Relaxed structures: P4/nmm BiOF(001) on P4/mmm Ca3BN3(110)

6 cells of BiOF(001) on 2 of Ca3BN3(110), with [110] along [1-10]; the film is strained by +2.4% and −4.9% in the plane and +1.8% along its normal. The learned potential PET-MAD placed the film on the substrate, for up to three pairs of terminations. DFT then relaxed up to 6 Å on each side of the interface, with the rest of the substrate held and the rest of the film rigid, and the same atoms of each slab alone.

The interface (18 B, 36 Bi, 54 Ca, 36 F, 54 N and 36 O atoms), relaxed in r2SCAN+rVV10:
234
Lattice="5.0128 0 0 0 16.1975 0 0 0 53.76" pbc="T T F"
Ca 2.508 2.194 7.191
N 5.007 2.688 7.246
B 0 4.04 7.198
Ca 2.509 5.897 7.191
Ca 2.508 10.293 7.191
N 5.007 10.787 7.246
B 0 12.139 7.198
Ca 2.509 13.996 7.191
N 0.003 5.391 7.254
Ca 0.003 8.097 7.328
N 2.503 8.093 7.301
N 0.003 13.49 7.254
Ca 0.003 16.195 7.328
N 2.503 16.192 7.301
Ca 0 2.271 9.702
N 2.504 2.705 9.713
B 2.507 4.05 9.706
N 2.509 5.395 9.716
Ca 0.002 5.825 9.704
N 0 8.097 9.714
Ca 2.507 8.096 9.748
Ca 0 10.369 9.702
N 2.504 10.804 9.713
B 2.507 12.149 9.706
N 2.509 13.494 9.716
Ca 0.002 13.924 9.704
N 0 16.196 9.714
Ca 2.507 16.195 9.748
Ca 0 0 12.213
N 2.506 0 12.213
Ca 2.506 2.25 12.213
N 0 2.703 12.213
B 0 4.049 12.213
N 0 5.396 12.213
Ca 2.506 5.848 12.213
Ca 0 8.099 12.213
N 2.506 8.099 12.213
Ca 2.506 10.349 12.213
N 0 10.802 12.213
B 0 12.148 12.213
N 0 13.494 12.213
Ca 2.506 13.947 12.213
N 0 0 14.719
Ca 2.506 0 14.719
Ca 0 2.25 14.719
N 2.506 2.703 14.719
B 2.506 4.049 14.719
N 2.506 5.396 14.719
Ca 0 5.848 14.719
N 0 8.099 14.719
Ca 2.506 8.099 14.719
Ca 0 10.349 14.719
N 2.506 10.802 14.719
B 2.506 12.148 14.719
N 2.506 13.494 14.719
Ca 0 13.947 14.719
Ca 0 0 17.226
N 2.506 0 17.226
Ca 2.506 2.25 17.226
N 0 2.703 17.226
B 0 4.049 17.226
N 0 5.396 17.226
Ca 2.506 5.848 17.226
Ca 0 8.099 17.226
N 2.506 8.099 17.226
Ca 2.506 10.349 17.226
N 0 10.802 17.226
B 0 12.148 17.226
N 0 13.494 17.226
Ca 2.506 13.947 17.226
N 0 0 19.732
Ca 2.506 0 19.732
Ca 0 2.25 19.732
N 2.506 2.703 19.732
B 2.506 4.049 19.732
N 2.506 5.396 19.732
Ca 0 5.848 19.732
N 0 8.099 19.732
Ca 2.506 8.099 19.732
Ca 0 10.349 19.732
N 2.506 10.802 19.732
B 2.506 12.148 19.732
N 2.506 13.494 19.732
Ca 0 13.947 19.732
Ca 0 0 22.239
N 2.506 0 22.239
Ca 2.506 2.25 22.239
N 0 2.703 22.239
B 0 4.049 22.239
N 0 5.396 22.239
Ca 2.506 5.848 22.239
Ca 0 8.099 22.239
N 2.506 8.099 22.239
Ca 2.506 10.349 22.239
N 0 10.802 22.239
B 0 12.148 22.239
N 0 13.494 22.239
Ca 2.506 13.947 22.239
Ca 2.663 8.099 24.648
Ca 2.342 0.001 24.743
Ca 4.862 2.268 24.748
N 2.334 2.789 24.702
B 2.517 4.118 24.737
N 2.687 5.463 24.748
N 2.686 10.736 24.747
B 2.517 12.081 24.737
N 2.334 13.41 24.703
Ca 4.861 13.931 24.749
N 4.829 0.001 24.752
Ca 0.158 5.817 24.756
N 0.169 8.099 24.84
Ca 0.158 10.382 24.755
N 4.653 2.832 27.12
N 4.653 13.369 27.122
N 2.146 0.002 27.168
Ca 4.698 0.001 27.197
B 0.029 4.117 27.178
N 0.373 5.427 27.154
Ca 0.371 8.1 27.232
N 0.373 10.774 27.153
B 0.028 12.083 27.178
Ca 2.19 2.235 27.326
Ca 2.837 5.781 27.299
Ca 2.837 10.419 27.297
Ca 2.19 13.966 27.327
N 2.956 8.1 27.712
F 1.538 2.54 29.508
F 3.291 5.502 29.48
F 0.643 8.108 29.539
F 3.291 10.696 29.479
F 1.538 13.667 29.51
F 4.136 16.195 29.542
Bi 3.31 8.103 29.903
Bi 1.326 0.003 30.494
Bi 3.741 2.673 30.605
Bi 0.99 5.377 30.596
Bi 0.991 10.831 30.597
Bi 3.744 13.535 30.601
O 0.076 1.351 31.814
O 2.384 4.038 31.764
O 2.182 6.709 31.781
O 4.707 6.696 31.764
O 2.183 9.5 31.783
O 4.706 9.515 31.766
O 2.385 12.173 31.765
O 2.585 14.848 31.85
O 0.074 14.853 31.814
O 2.582 1.356 31.851
O 4.88 4.02 31.944
O 4.881 12.189 31.944
Bi 0.924 8.104 32.978
Bi 3.509 5.506 33.119
Bi 3.508 10.709 33.118
Bi 3.791 0.005 33.181
Bi 1.189 2.717 33.205
Bi 1.19 13.491 33.208
F 3.478 8.094 33.94
F 1.322 0.008 34.005
F 3.826 2.545 34.03
F 1.091 5.226 34.021
F 1.091 10.99 34.022
F 3.825 13.657 34.031
F 3.654 0.004 35.931
F 1.148 2.704 35.931
F 3.654 5.403 35.931
F 1.148 8.103 35.931
F 3.654 10.802 35.931
F 1.148 13.502 35.931
Bi 1.147 0.009 36.787
Bi 3.653 2.708 36.787
Bi 1.147 5.408 36.787
Bi 3.653 8.108 36.787
Bi 1.147 10.807 36.787
Bi 3.653 13.507 36.787
O 2.4 1.357 38.105
O 4.907 1.358 38.105
O 2.401 4.057 38.105
O 4.907 4.056 38.105
O 2.4 6.756 38.105
O 4.907 6.757 38.105
O 2.401 9.456 38.105
O 4.907 9.455 38.105
O 2.4 12.155 38.105
O 4.907 12.156 38.105
O 2.401 14.855 38.105
O 4.907 14.855 38.105
Bi 3.656 0.01 39.423
Bi 1.15 2.71 39.423
Bi 3.656 5.409 39.423
Bi 1.15 8.109 39.423
Bi 3.656 10.809 39.423
Bi 1.15 13.508 39.423
F 1.146 0.004 40.278
F 3.653 2.704 40.278
F 1.146 5.403 40.278
F 3.653 8.103 40.278
F 1.146 10.802 40.278
F 3.653 13.502 40.278
F 1.148 2.685 42.209
F 3.654 5.385 42.209
F 1.148 8.084 42.209
F 3.654 10.784 42.209
F 1.148 13.483 42.209
F 3.654 16.183 42.209
Bi 1.138 0.017 43.081
Bi 3.645 2.717 43.081
Bi 1.138 5.416 43.081
Bi 3.645 8.116 43.081
Bi 1.138 10.816 43.081
Bi 3.645 13.515 43.081
O 2.393 1.358 44.388
O 4.902 1.358 44.387
O 2.396 4.057 44.387
O 4.899 4.058 44.388
O 2.393 6.757 44.388
O 4.902 6.757 44.387
O 2.396 9.456 44.387
O 4.899 9.457 44.388
O 2.393 12.157 44.388
O 4.902 12.156 44.387
O 2.396 14.855 44.387
O 4.899 14.856 44.388
Bi 3.647 0.025 45.703
Bi 1.141 2.724 45.703
Bi 3.647 5.424 45.703
Bi 1.141 8.123 45.703
Bi 3.647 10.823 45.703
Bi 1.141 13.523 45.703
F 3.652 2.668 46.499
F 1.146 5.368 46.499
F 3.652 8.068 46.499
F 1.146 10.767 46.499
F 3.652 13.467 46.499
F 1.146 16.166 46.499

The strained slab of P4/nmm BiOF(001) alone (36 Bi, 36 F and 36 O atoms), relaxed in r2SCAN+rVV10:
108
Lattice="5.0128 0 0 0 16.1975 0 0 0 30.24" pbc="T T F"
F 1.152 2.956 6.743
F 3.668 5.172 6.746
F 3.666 10.564 6.748
F 1.165 13.755 6.743
F 1.153 8.351 6.755
F 3.654 15.97 6.754
Bi 3.666 2.79 7.555
Bi 1.157 5.342 7.551
Bi 3.663 8.192 7.562
Bi 1.154 10.74 7.556
Bi 3.658 13.587 7.555
Bi 1.158 16.139 7.555
O 2.409 1.367 8.844
O 4.919 1.37 8.846
O 2.408 6.767 8.846
O 4.923 6.769 8.846
O 2.41 12.165 8.846
O 4.918 12.164 8.845
O 2.414 4.071 8.89
O 4.916 4.069 8.89
O 2.409 9.468 8.89
O 4.919 9.463 8.892
O 2.415 14.868 8.891
O 4.913 14.864 8.889
Bi 3.666 0.078 10.178
Bi 1.16 2.661 10.176
Bi 3.665 5.477 10.178
Bi 1.161 8.062 10.18
Bi 3.664 10.872 10.177
Bi 1.155 13.458 10.176
F 1.157 0.171 11.045
F 3.664 2.576 11.047
F 1.158 5.571 11.047
F 3.667 7.969 11.05
F 1.158 10.964 11.045
F 3.663 13.371 11.041
F 3.665 0.015 12.972
F 1.159 2.715 12.972
F 3.665 5.414 12.972
F 1.159 8.114 12.972
F 3.665 10.813 12.972
F 1.159 13.513 12.972
Bi 1.157 0.02 13.828
Bi 3.664 2.719 13.828
Bi 1.157 5.419 13.828
Bi 3.664 8.118 13.828
Bi 1.157 10.818 13.828
Bi 3.664 13.518 13.828
O 2.411 1.367 15.146
O 4.918 1.368 15.146
O 2.412 4.068 15.146
O 4.918 4.067 15.146
O 2.411 6.767 15.146
O 4.918 6.768 15.146
O 2.412 9.467 15.146
O 4.918 9.466 15.146
O 2.411 12.166 15.146
O 4.918 12.167 15.146
O 2.412 14.866 15.146
O 4.918 14.866 15.146
Bi 3.667 0.021 16.464
Bi 1.161 2.721 16.464
Bi 3.667 5.42 16.464
Bi 1.161 8.12 16.464
Bi 3.667 10.819 16.464
Bi 1.161 13.519 16.464
F 1.157 0.015 17.319
F 3.664 2.715 17.319
F 1.157 5.414 17.319
F 3.664 8.114 17.319
F 1.157 10.813 17.319
F 3.664 13.513 17.319
F 1.159 2.696 19.25
F 3.665 5.396 19.25
F 1.159 8.095 19.25
F 3.665 10.795 19.25
F 1.159 13.494 19.25
F 3.665 16.194 19.25
Bi 1.149 0.028 20.123
Bi 3.656 2.728 20.123
Bi 1.149 5.427 20.123
Bi 3.656 8.127 20.123
Bi 1.149 10.826 20.123
Bi 3.656 13.526 20.123
O 2.404 1.369 21.429
O 4.913 1.368 21.428
O 2.406 4.068 21.428
O 4.91 4.069 21.429
O 2.404 6.768 21.429
O 4.913 6.768 21.428
O 2.406 9.467 21.428
O 4.91 9.468 21.429
O 2.404 12.168 21.429
O 4.913 12.167 21.428
O 2.406 14.866 21.428
O 4.91 14.867 21.429
Bi 3.658 0.035 22.744
Bi 1.152 2.735 22.744
Bi 3.658 5.435 22.744
Bi 1.152 8.134 22.744
Bi 3.658 10.834 22.744
Bi 1.152 13.533 22.744
F 3.663 2.679 23.54
F 1.157 5.379 23.54
F 3.663 8.079 23.54
F 1.157 10.778 23.54
F 3.663 13.478 23.54
F 1.157 16.177 23.54
